Relaxed structures from a DFT study of one Ni atom on free-standing monolayer 1T-SnS2 with two S vacancies, one in each face and as close as they can be

They can include metastable forms and reference structures, such as a clean host or a free molecule. Learned potentials proposed many of the starting structures, and made any amorphous part.

A slab (NiS30Sn16, net moment 2 μB), relaxed in r2SCAN+rVV10:
47
Lattice="14.6204 0 0 -7.3102 12.6617 0 0 0 17" pbc="T T F"
S 0.953 2.793 6.847
S -4.417 12.095 6.846
S 11.821 2.616 7.01
S -0.929 5.801 7.046
S 8.174 8.933 7.01
S -2.753 8.96 7.046
S 2.796 5.827 7.071
S 10.031 5.793 7.088
S 0.926 8.978 7.074
S 4.54 9.015 7.144
S 2.765 12.09 7.144
S -0.868 12.174 7.071
S 8.235 2.628 7.174
S 6.391 5.822 7.174
S 4.502 2.602 7.276
Sn -0.79 1.714 8.173
Sn -6.223 11.124 8.173
Sn 0.95 4.742 8.472
Sn -2.732 4.754 8.519
Sn -4.561 7.922 8.519
Sn -0.932 7.905 8.505
Sn -2.731 11.117 8.471
Sn 6.406 1.593 8.641
Sn 10.107 1.552 8.623
Sn 4.581 4.754 8.641
Sn 8.228 4.753 8.607
Sn 2.69 7.852 8.562
Sn 6.396 7.98 8.623
Sn 0.833 11.069 8.562
Sn 2.669 1.544 8.807
Sn 4.281 10.915 8.761
Ni 6.421 12.151 9.182
S -0.872 3.56 9.881
S -4.666 10.13 9.881
S 10.119 3.702 10.032
S 0.853 6.807 9.982
S -2.756 6.852 9.993
S 8.264 6.915 10.032
S -0.991 10 9.981
S 4.73 0.417 10.101
S 8.278 0.501 10.059
S 6.436 3.718 10.105
S 2.724 3.892 10.102
S 4.571 6.922 10.059
S 2.537 9.908 10.129
S 11.911 0.376 10.153
S 6.279 10.13 10.154

A slab (NiS30Sn16, net moment 2 μB), relaxed in r2SCAN+rVV10:
47
Lattice="14.6204 0 0 -7.3102 12.6617 0 0 0 17" pbc="T T F"
S 0.955 2.648 6.749
S 4.771 2.77 6.768
S 11.738 2.701 6.857
S -0.935 5.832 6.925
S 2.764 5.842 6.934
S -4.533 12.151 6.889
S 8.281 2.655 7.018
S -2.794 8.98 7.001
S 0.915 8.976 7.015
S -0.879 12.139 6.963
S 6.452 5.927 7.052
S 10.032 5.878 7.059
S 2.837 12.069 7.14
S 4.582 9.067 7.194
S 8.149 9.234 7.31
Sn 13.643 1.087 7.499
Sn 2.945 1.671 7.968
Sn 0.894 4.713 8.316
Sn 6.455 1.594 8.412
Sn -2.714 4.728 8.45
Sn 4.603 4.787 8.392
Sn -0.942 7.913 8.444
Sn -2.769 11.108 8.407
Sn 10.089 1.585 8.505
Sn 8.256 4.774 8.507
Sn 2.691 7.871 8.501
Sn 0.868 11.082 8.488
Sn 6.403 7.949 8.646
Sn -4.584 7.975 8.559
Sn 4.39 10.938 8.897
Sn -6.406 11.266 8.984
S 2.719 3.522 9.688
S 4.495 0.618 9.762
S 8.187 0.537 9.94
Ni 13.341 1.754 9.9
S 6.378 3.695 9.885
S -0.825 3.772 9.903
S 0.886 6.789 9.879
S -2.73 6.861 9.928
S -0.965 10.042 9.901
S 10.082 3.694 9.958
S 4.505 6.776 9.968
S 8.239 6.85 10.036
S 11.773 0.443 10.148
S 2.531 9.908 10.111
S -4.431 10.032 10.075
S 6.243 9.913 10.251

A slab (NiS30Sn16, net moment 2 μB), relaxed in r2SCAN+rVV10:
47
Lattice="14.6204 0 0 -7.3102 12.6617 0 0 0 17" pbc="T T F"
Sn 13.332 0.865 6.563
S 11.641 2.81 6.789
S 4.695 2.76 6.997
S 8.217 2.662 7.105
S -4.479 12.145 7.081
S -0.878 12.134 7.138
S -0.861 5.837 7.151
S 2.715 5.812 7.22
S 6.417 5.929 7.239
S 10.04 5.895 7.197
S -2.751 8.966 7.181
S 0.945 8.955 7.224
S 2.845 12.048 7.213
S 0.698 2.419 7.408
S 4.6 9.074 7.384
S 8.162 9.186 7.457
Sn 2.942 1.625 8.278
Sn 10.125 1.597 8.477
Sn 6.469 1.596 8.573
Sn -2.671 4.708 8.587
Sn 4.596 4.78 8.626
Sn 8.264 4.771 8.621
Sn -2.75 11.083 8.594
Sn 0.889 11.089 8.639
Sn 0.875 4.758 8.72
Sn -0.932 7.916 8.653
Sn 2.721 7.891 8.731
Sn -4.568 7.954 8.721
Sn 6.425 7.949 8.843
Ni -0.788 1.689 8.869
Sn 4.446 10.981 9.047
Sn -6.405 11.259 9.086
S 12.204 0.648 9.794
S 4.541 0.593 9.984
S 8.298 0.558 10.037
S 2.757 3.533 9.981
S 10.093 3.633 10.019
S -0.904 3.617 10.063
S 6.425 3.681 10.056
S -2.725 6.829 10.095
S -0.938 10.055 10.089
S 4.532 6.799 10.184
S 8.264 6.814 10.198
S 0.901 6.863 10.166
S -4.426 10.018 10.229
S 2.581 10.002 10.289
S 6.25 9.909 10.437

A slab (NiS30Sn16, net moment 2 μB), relaxed in r2SCAN+rVV10:
47
Lattice="14.6204 0 0 -7.3102 12.6617 0 0 0 17" pbc="T T F"
S 0.915 2.745 6.599
S -4.41 12.177 6.612
S -1.105 5.852 6.81
S 2.951 5.969 6.81
S 4.754 2.754 6.882
S 8.158 8.733 6.872
S -2.772 8.969 6.886
S 0.94 9.038 6.999
S -0.799 12.166 6.974
S 10.103 5.672 7.11
S 8.344 2.604 7.154
S 6.401 5.779 7.152
S 4.576 9.123 7.199
S 2.913 12.08 7.343
S 12.052 2.367 7.385
Sn 0.952 4.978 7.769
Sn 2.864 1.608 7.921
Sn 8.055 11.101 7.899
Sn -2.789 11.118 8.281
Sn 10.027 7.919 8.406
Sn -0.958 7.951 8.366
Sn 6.422 1.59 8.496
Sn 2.728 7.902 8.469
Sn -2.658 4.677 8.616
Sn 4.564 4.719 8.594
Sn 8.256 4.74 8.608
Sn 6.39 7.917 8.581
Sn 0.85 11.075 8.555
Sn 10.057 1.562 8.75
Ni 1.076 2.902 8.98
Sn 13.698 1.413 9.113
Sn 4.369 10.904 9.07
S -4.774 10.213 9.6
S 4.431 0.556 9.718
S 0.855 6.711 9.677
S -2.737 6.932 9.891
S -1.055 10.029 9.871
S 6.433 3.655 10.023
S 2.796 3.756 10.04
S 4.522 6.867 9.988
S 8.273 6.905 9.997
S 8.13 0.493 10.07
S 10.097 3.706 10.123
S -0.77 3.791 10.092
S 6.4 10.009 10.074
S 2.479 9.848 10.191
S 11.727 0.414 10.401

A slab (NiS30Sn16), relaxed in r2SCAN+rVV10:
47
Lattice="14.6204 0 0 -7.3102 12.6617 0 0 0 17" pbc="T T F"
Sn 13.486 1.236 6.419
S 11.545 2.931 6.903
S 0.915 2.511 7.232
S 7.912 2.728 7.215
S -0.9 5.856 7.276
S 0.966 9.038 7.336
S 2.88 12.161 7.315
S 2.717 5.765 7.426
S 6.296 5.785 7.426
S 9.992 5.858 7.356
S -2.776 9.01 7.391
S 4.63 9.028 7.388
S -4.658 12.088 7.378
S -0.961 12.197 7.383
S 8.171 8.979 7.48
S 4.259 2.51 7.783
Ni 0.841 0.47 8.343
Sn 9.865 1.749 8.332
Sn -2.673 4.724 8.728
Sn 0.799 4.633 8.82
Sn 8.183 4.77 8.814
Sn -0.92 7.929 8.799
Sn 2.699 7.905 8.831
Sn -2.801 11.139 8.849
Sn 0.889 11.124 8.789
S 13.3 0.476 8.939
Sn 6.303 1.595 8.936
Sn 6.389 7.846 8.914
Sn -4.537 7.869 8.87
Sn 4.64 11.017 8.88
Sn 4.483 4.73 8.973
Sn 8.284 10.869 9.096
Sn 2.657 1.588 9.701
S 8.382 0.61 10.129
S 10.084 3.548 10.088
S -1 3.712 10.198
S -2.744 6.821 10.261
S 8.241 6.8 10.35
S 0.885 6.907 10.252
S 4.533 6.912 10.343
S -0.907 10.055 10.252
S 2.782 10.148 10.287
S 6.424 3.718 10.367
S 6.364 9.929 10.453
S -4.519 9.953 10.451
S 4.79 0.396 10.581
S 2.648 4.001 10.569

A slab (NiS30Sn16, net moment 2 μB), relaxed in r2SCAN+rVV10:
47
Lattice="14.6204 0 0 -7.3102 12.6617 0 0 0 17" pbc="T T F"
S 1.013 2.547 6.529
S -4.389 12.158 6.715
S 4.85 2.733 6.831
S 2.89 5.985 6.827
S -1.099 5.827 6.992
S 8.16 8.785 6.988
S -2.74 8.931 7.04
S 6.453 5.833 7.144
S -0.777 12.137 7.062
S 8.404 2.606 7.225
S 10.113 5.715 7.229
S 0.909 9.023 7.162
S 4.529 9.097 7.322
S 2.934 12.102 7.443
S 12.102 2.48 7.563
Sn 0.969 4.693 7.596
Sn 2.917 1.676 7.906
Sn 8.068 11.129 8.057
Sn -2.773 11.108 8.388
Sn 6.46 1.581 8.524
Sn 4.605 4.748 8.472
Sn 10.011 7.946 8.53
Sn -0.938 7.934 8.586
Sn 2.683 7.874 8.612
Sn 8.245 4.742 8.666
Sn 6.37 7.925 8.656
Sn 0.868 11.084 8.688
Sn -2.723 4.729 8.812
Sn 10.107 1.572 8.87
Sn 4.378 10.938 9.18
Sn -0.768 1.611 9.309
S 4.426 0.589 9.749
S 2.699 3.54 9.708
S -4.754 10.224 9.735
S 6.363 3.656 10.016
Ni 0.936 4.689 9.972
S 0.876 6.845 10.02
S 4.499 6.757 10.03
S -1.063 10.081 10.012
S 8.226 6.895 10.076
S -2.785 6.971 10.066
S 8.128 0.526 10.155
S 9.996 3.727 10.242
S 6.369 9.955 10.19
S 2.496 9.892 10.314
S 11.781 0.44 10.471
S -1.027 3.858 10.468

A slab (NiS30Sn16, net moment 2 μB), relaxed in r2SCAN+rVV10:
47
Lattice="14.6204 0 0 -7.3102 12.6617 0 0 0 17" pbc="T T F"
S -4.334 12.13 6.584
S 0.848 2.779 6.873
S 4.782 2.772 6.906
S 8.122 8.738 6.922
S -2.763 8.899 6.973
S 10.042 5.69 7.148
S -0.991 5.759 7.115
S 2.725 5.832 7.13
S -0.807 12.118 7.067
S 8.314 2.584 7.236
S 6.368 5.793 7.184
S 0.91 8.973 7.156
S 4.504 9.076 7.3
S 2.882 12.065 7.398
S 12.007 2.444 7.451
Sn 2.781 1.616 7.687
Sn 8.038 11.094 7.963
Sn -2.786 11.053 8.328
Sn 0.861 4.738 8.527
Sn -0.967 7.894 8.538
Sn 9.985 7.913 8.458
Sn 6.412 1.561 8.585
Sn 4.545 4.756 8.62
Sn 2.68 7.862 8.65
Sn 6.35 7.922 8.627
Sn 8.203 4.732 8.654
Sn 11.854 4.711 8.677
Sn 0.844 11.048 8.669
Sn 10.071 1.545 8.829
Sn -0.777 1.533 9.107
Sn 4.346 10.94 9.136
S -4.79 10.216 9.645
S 4.607 0.358 9.984
Ni 3.16 1.827 10.033
S 0.82 6.832 10.033
S -2.834 6.931 10
S 8.22 6.9 10.041
S -1.079 10 9.973
S 6.35 3.656 10.081
S 2.653 3.84 10.119
S 4.546 6.852 10.103
S 6.407 10.031 10.083
S 8.145 0.491 10.151
S 10.015 3.721 10.185
S -0.904 3.859 10.199
S 2.496 9.872 10.308
S 11.733 0.436 10.416

A slab (NiS30Sn16, net moment 2 μB), relaxed in r2SCAN+rVV10:
47
Lattice="14.6204 0 0 -7.3102 12.6617 0 0 0 17" pbc="T T F"
S -4.417 12.008 6.741
S 0.624 2.343 6.776
S 11.658 2.715 6.778
S 4.638 2.786 6.946
Sn 13.351 0.753 7.016
S -2.767 8.929 7.038
S -0.864 12.15 7.024
S 8.173 2.663 7.062
S 10.037 5.809 7.122
S -0.865 5.88 7.064
S 6.328 5.844 7.239
S 2.73 5.893 7.175
S 0.939 8.99 7.162
S 2.79 12.034 7.163
S 8.132 9.032 7.251
S 4.584 9.099 7.299
Sn 2.848 1.453 7.935
Sn 10.091 1.582 8.425
Sn -2.771 11.086 8.403
Sn 6.402 1.594 8.505
Sn -2.645 4.655 8.487
Sn 8.228 4.738 8.586
Sn 10.036 7.906 8.587
Sn -0.982 7.98 8.555
Sn 0.858 11.119 8.569
Sn 4.487 4.708 8.699
Sn 0.891 5.081 8.679
Sn 2.736 7.97 8.685
Sn -6.438 11.18 8.709
Sn 6.393 7.898 8.751
Ni 1.001 2.669 8.913
Sn 4.428 10.987 8.967
S 12.29 0.623 9.581
S 4.447 0.575 9.791
S -0.802 3.667 9.92
S 8.261 0.569 9.98
S 6.399 3.639 10.046
S 10.128 3.609 9.955
S -2.735 6.82 9.987
S -4.523 10.052 9.996
S -1.014 10.104 9.984
S 2.587 3.709 10.138
S 8.263 6.806 10.113
S 0.852 7.045 10.147
S 4.504 6.834 10.158
S 2.576 10.049 10.244
S 6.303 9.933 10.259

A slab (NiS30Sn16, net moment 2 μB), relaxed in r2SCAN+rVV10:
47
Lattice="14.6204 0 0 -7.3102 12.6617 0 0 0 17" pbc="T T F"
Sn 13.375 1.022 6.69
S 11.592 2.841 6.803
S 0.794 2.494 7.207
S 8.121 2.648 7.173
S -0.861 5.802 7.198
S 2.756 5.783 7.233
S 10.06 5.856 7.235
S 2.83 12.031 7.239
S -4.389 12.137 7.198
S 6.399 5.835 7.27
S -2.718 8.961 7.26
S 0.958 8.963 7.262
S 4.599 9.039 7.307
S 8.2 9.075 7.321
S -0.858 12.136 7.254
S 4.476 2.588 7.371
Sn 10.069 1.596 8.437
Sn -2.649 4.685 8.609
Sn 6.404 1.58 8.742
Sn 0.927 4.721 8.701
Sn 4.586 4.729 8.741
Sn 8.258 4.753 8.666
Sn -4.557 7.942 8.725
Sn -0.908 7.899 8.71
Sn 2.736 7.861 8.72
Sn -2.718 11.089 8.707
Sn 0.9 11.077 8.713
Sn 6.444 7.929 8.778
Sn -6.357 11.267 8.754
Sn 2.709 1.488 8.908
Sn 4.495 10.921 8.96
Ni -0.098 1.434 9.094
S 12.463 0.601 9.465
S -0.816 3.497 10.004
S 10.164 3.585 10.022
S 8.391 0.553 10.098
S -2.716 6.793 10.139
S 6.475 3.701 10.181
S 2.751 3.8 10.224
S 0.916 6.84 10.168
S 8.28 6.823 10.193
S 4.58 6.852 10.178
S -0.914 10.015 10.176
S -4.582 10.09 10.187
S 4.709 0.478 10.276
S 6.338 9.95 10.31
S 2.653 9.999 10.282

A slab (NiS30Sn16, net moment 2 μB), relaxed in r2SCAN+rVV10:
47
Lattice="14.6204 0 0 -7.3102 12.6617 0 0 0 17" pbc="T T F"
S -4.175 12.263 6.607
S 8.241 8.759 6.807
Sn -6.56 11.368 6.871
S -2.695 8.948 7.111
S -0.764 12.155 7.123
S 8.311 2.649 7.233
S 0.869 2.654 7.195
S 4.544 2.652 7.203
S 2.738 5.816 7.238
S 6.378 5.809 7.175
S 10.115 5.768 7.212
S -0.907 5.764 7.286
S 0.936 8.975 7.275
S 4.502 9.11 7.297
S 12.04 2.459 7.446
S 2.863 12.118 7.38
Sn -2.751 11.149 8.415
Sn 6.422 8.019 8.491
Sn -4.612 8.055 8.506
Sn 2.635 1.38 8.56
Sn 6.399 1.627 8.604
Sn 8.235 4.811 8.633
Sn 0.95 4.689 8.708
Sn 4.567 4.727 8.679
Sn -0.923 7.91 8.706
Sn 2.726 7.87 8.731
Sn 0.862 11.091 8.733
Sn 10.064 1.612 8.817
Sn -2.72 4.739 8.754
Sn -0.748 1.49 9.014
Sn 4.367 11.058 9.072
Ni -6.465 12.018 9.315
S -4.833 10.478 9.679
S 6.623 10.43 9.775
S 4.613 0.504 10.002
S 8.218 7.062 10.008
S 2.75 3.599 10.116
S 6.443 3.743 10.112
S 4.645 6.931 10.098
S -2.821 6.961 10.108
S -1.035 10.063 10.077
S 8.166 0.557 10.168
S 10.027 3.781 10.196
S 0.898 6.821 10.176
S -0.859 3.677 10.277
S 2.596 9.942 10.332
S 11.756 0.534 10.393
